Relaxed structures: P63/mmc Ti3Al(20-21) on Fm-3m NaBr(110)

2 cells of Ti3Al(20-21) on 5 of NaBr(110), with [1-210] along [001]; the film is strained by +2.6% and −0.8% in the plane and −0.8% along its normal. The learned potential PET-MAD placed the film on the substrate, for up to three pairs of terminations. DFT then relaxed up to 6 Å on each side of the interface, with the rest of the substrate held and the rest of the film rigid, and the same atoms of each slab alone.

The interface (24 Al, 45 Br, 45 Na and 72 Ti atoms), relaxed in r2SCAN+rVV10:
186
Lattice="0 5.8901 0 -20.8248 0 0 0 0 44.8" pbc="T T F"
Br -20.818 2.943 7.197
Br -16.653 2.943 7.197
Br -12.488 2.943 7.197
Br -8.323 2.943 7.197
Br -4.158 2.943 7.197
Na -16.664 0 7.426
Na -12.499 0 7.426
Na -8.334 0 7.426
Na -4.169 0 7.426
Na -0.004 0 7.426
Na -18.735 2.946 9.229
Na -14.57 2.946 9.229
Na -10.405 2.946 9.229
Na -6.24 2.946 9.229
Na -2.075 2.946 9.229
Br -18.744 5.889 9.358
Br -14.579 5.889 9.358
Br -10.414 5.889 9.358
Br -6.249 5.889 9.358
Br -2.084 5.889 9.358
Br -16.659 2.944 11.39
Br -12.494 2.944 11.39
Br -8.329 2.944 11.39
Br -4.164 2.944 11.39
Br 0.001 2.944 11.39
Na -16.663 5.889 11.441
Na -12.498 5.889 11.441
Na -8.333 5.889 11.441
Na -4.168 5.889 11.441
Na -0.003 5.889 11.441
Br -18.742 0 13.494
Br -14.577 0 13.494
Br -10.412 0 13.494
Br -6.247 0 13.494
Br -2.083 0 13.494
Na -18.742 2.945 13.494
Na -14.577 2.945 13.494
Na -10.412 2.945 13.494
Na -6.247 2.945 13.494
Na -2.083 2.945 13.494
Na -16.66 0 15.576
Na -12.495 0 15.576
Na -8.33 0 15.576
Na -4.165 0 15.576
Na 0 0 15.576
Br -16.66 2.945 15.576
Br -12.495 2.945 15.576
Br -8.33 2.945 15.576
Br -4.165 2.945 15.576
Br 0 2.945 15.576
Br -18.742 0 17.659
Br -14.577 0 17.659
Br -10.412 0 17.659
Br -6.247 0 17.659
Br -2.083 0 17.659
Na -18.742 2.945 17.659
Na -14.577 2.945 17.659
Na -10.412 2.945 17.659
Na -6.247 2.945 17.659
Na -2.083 2.945 17.659
Na -12.502 0.114 19.741
Br -4.178 2.879 19.704
Br -16.656 3.013 19.705
Na -20.812 5.844 19.71
Na -4.19 5.827 19.738
Na -8.383 5.87 19.719
Na -16.645 0.071 19.77
Br -8.385 2.924 19.767
Br -12.471 3.061 19.77
Br -0.004 2.903 19.857
Na -6.282 2.742 21.702
Br -2.068 5.735 21.737
Br -18.791 0.077 21.792
Br -14.522 0.183 21.81
Br -10.44 0.243 21.832
Na -14.548 3.139 21.782
Br -6.368 5.641 21.764
Na -2.213 2.774 21.862
Na -18.615 3.039 21.904
Na -10.472 3.204 21.878
Br -4.431 2.195 23.718
Na -0.084 0.451 23.822
Br -16.465 3.083 23.758
Na -4.08 5.172 23.759
Na -16.779 0.072 23.926
Na -8.231 0.407 23.909
Na -12.524 0.53 23.966
Br -8.992 3.475 24.407
Br -12.93 3.528 24.53
Br -0.94 3.586 24.742
Ti -15.169 3.559 26.347
Ti -4.735 0.877 26.488
Ti -9.923 2.016 26.514
Ti -9.911 5.141 26.537
Al -15.061 0.64 26.561
Ti -20.293 2.159 26.601
Al -4.697 3.863 26.591
Ti -20.266 5.144 26.625
Al -7.532 0.699 26.894
Ti -12.776 2.135 26.877
Ti -2.347 2.152 26.852
Al -17.974 3.665 26.875
Ti -12.764 5.098 26.887
Ti -2.361 5.284 26.857
Ti -17.941 0.721 27.009
Ti -7.561 3.658 27.015
Al -11.107 0.686 28.631
Ti -16.259 2.222 28.584
Ti -5.858 2.218 28.597
Ti -11.032 3.627 28.611
Al -0.683 3.687 28.631
Ti -16.253 5.034 28.596
Ti -5.859 5.267 28.645
Ti -0.666 0.747 28.676
Al -3.466 0.762 28.994
Ti -8.705 2.11 29.042
Al -13.869 3.636 28.956
Ti -3.442 3.686 28.999
Ti -13.864 0.703 29.064
Ti -19.124 2.259 29.076
Ti -19.115 5.096 29.086
Ti -8.701 5.204 29.058
Ti -17.449 0.713 30.792
Al -7.04 0.738 30.834
Ti -12.233 2.225 30.779
Ti -1.833 2.176 30.788
Al -17.455 3.663 30.821
Ti -7.044 3.692 30.804
Ti -12.231 5.067 30.773
Ti -1.835 5.204 30.785
Al -20.26 0.731 31.212
Ti -9.852 0.717 31.212
Ti -4.654 2.159 31.209
Ti -15.065 2.255 31.191
Ti -20.269 3.681 31.222
Al -9.846 3.66 31.192
Ti -15.065 5.08 31.194
Ti -4.653 5.19 31.219
Ti -8.181 2.243 32.949
Ti -18.593 5.188 32.949
Ti -13.405 0.723 32.98
Al -2.997 0.724 32.985
Ti -18.604 2.159 32.954
Al -13.409 3.669 32.985
Ti -2.993 3.669 32.98
Ti -8.191 5.104 32.954
Al -16.209 0.727 33.338
Al -5.797 3.672 33.338
Ti -5.795 0.726 33.355
Ti -11.016 2.235 33.391
Ti -0.608 2.159 33.393
Ti -16.207 3.671 33.355
Ti -11.02 5.104 33.393
Ti -0.603 5.18 33.391
Al -19.772 0.726 35.142
Ti -9.37 0.723 35.117
Ti -14.547 2.156 35.111
Ti -4.133 2.238 35.112
Ti -19.783 3.668 35.117
Al -9.36 3.671 35.142
Ti -4.135 5.101 35.111
Ti -14.545 5.183 35.112
Al -12.159 0.727 35.526
Al -1.747 3.672 35.526
Ti -1.788 0.727 35.558
Ti -17.376 2.149 35.582
Ti -6.962 2.246 35.581
Ti -12.201 3.672 35.558
Ti -6.964 5.094 35.582
Ti -17.375 5.191 35.581
Ti -5.271 0.727 37.245
Ti -10.5 2.214 37.228
Ti -0.088 2.179 37.227
Ti -15.683 3.672 37.245
Ti -10.501 5.124 37.227
Ti -0.087 5.159 37.228
Al -15.693 0.726 37.303
Al -5.28 3.671 37.303
Ti -18.541 0.726 37.619
Al -8.178 0.725 37.623
Ti -13.34 2.176 37.64
Ti -2.926 2.221 37.64
Al -18.59 3.67 37.623
Ti -8.128 3.671 37.619
Ti -2.928 5.121 37.64
Ti -13.339 5.166 37.64

The strained slab of P63/mmc Ti3Al(20-21) alone (24 Al and 72 Ti atoms), relaxed in r2SCAN+rVV10:
96
Lattice="0 5.8901 0 -20.8248 0 0 0 0 25.6" pbc="T T F"
Al -15.063 0.747 7.206
Ti -4.745 0.747 7.22
Ti -20.309 2.229 7.233
Ti -9.896 2.211 7.233
Ti -15.158 3.692 7.22
Al -4.65 3.693 7.206
Ti -20.309 5.156 7.233
Ti -9.896 5.174 7.233
Al -7.559 0.748 7.557
Ti -2.373 2.169 7.637
Ti -12.786 2.271 7.637
Al -17.971 3.693 7.557
Ti -12.786 5.114 7.637
Ti -2.373 5.216 7.637
Ti -17.979 0.747 7.65
Ti -7.567 3.693 7.65
Al -11.096 0.747 9.318
Ti -0.642 0.747 9.343
Ti -5.866 2.16 9.296
Ti -16.279 2.281 9.296
Ti -11.055 3.692 9.343
Al -0.684 3.692 9.318
Ti -16.279 5.105 9.296
Ti -5.866 5.226 9.296
Ti -13.877 0.747 9.729
Al -3.474 0.747 9.72
Al -13.887 3.692 9.72
Ti -3.465 3.692 9.729
Ti -8.712 2.164 9.765
Ti -19.125 2.276 9.765
Ti -19.124 5.109 9.765
Ti -8.713 5.221 9.765
Ti -17.458 0.749 11.503
Al -7.049 0.747 11.525
Ti -1.826 2.175 11.487
Ti -12.237 2.264 11.487
Al -17.461 3.692 11.525
Ti -7.046 3.694 11.503
Ti -12.238 5.12 11.487
Ti -1.824 5.21 11.487
Al -20.26 0.747 11.905
Ti -9.855 0.748 11.911
Ti -4.66 2.17 11.918
Ti -15.071 2.269 11.917
Ti -20.267 3.693 11.911
Al -9.848 3.692 11.905
Ti -15.072 5.115 11.918
Ti -4.659 5.214 11.917
Ti -13.408 0.745 13.686
Al -2.999 0.745 13.691
Ti -18.607 2.18 13.66
Ti -8.183 2.264 13.655
Al -13.412 3.69 13.691
Ti -2.995 3.69 13.686
Ti -8.194 5.126 13.66
Ti -18.596 5.209 13.655
Al -16.212 0.748 14.044
Al -5.8 3.693 14.044
Ti -5.798 0.747 14.061
Ti -0.61 2.181 14.098
Ti -11.018 2.256 14.097
Ti -16.21 3.692 14.061
Ti -11.023 5.126 14.098
Ti -0.606 5.201 14.097
Al -19.775 0.747 15.848
Ti -9.373 0.744 15.822
Ti -14.55 2.177 15.817
Ti -4.135 2.259 15.818
Ti -19.785 3.689 15.822
Al -9.363 3.692 15.848
Ti -4.137 5.122 15.817
Ti -14.548 5.205 15.818
Al -12.162 0.748 16.232
Al -1.75 3.693 16.232
Ti -1.791 0.748 16.264
Ti -17.379 2.17 16.288
Ti -6.965 2.267 16.287
Ti -12.203 3.693 16.264
Ti -6.967 5.115 16.288
Ti -17.377 5.212 16.287
Ti -10.502 2.235 17.933
Ti -0.091 2.2 17.933
Ti -10.503 5.146 17.933
Ti -0.09 5.18 17.933
Al -15.695 0.747 18.009
Ti -5.273 0.748 17.951
Ti -15.685 3.693 17.951
Al -5.283 3.692 18.009
Ti -18.543 0.747 18.325
Al -8.18 0.746 18.329
Ti -13.343 2.197 18.346
Ti -2.929 2.242 18.346
Al -18.593 3.692 18.329
Ti -8.131 3.692 18.325
Ti -2.93 5.142 18.346
Ti -13.341 5.187 18.346
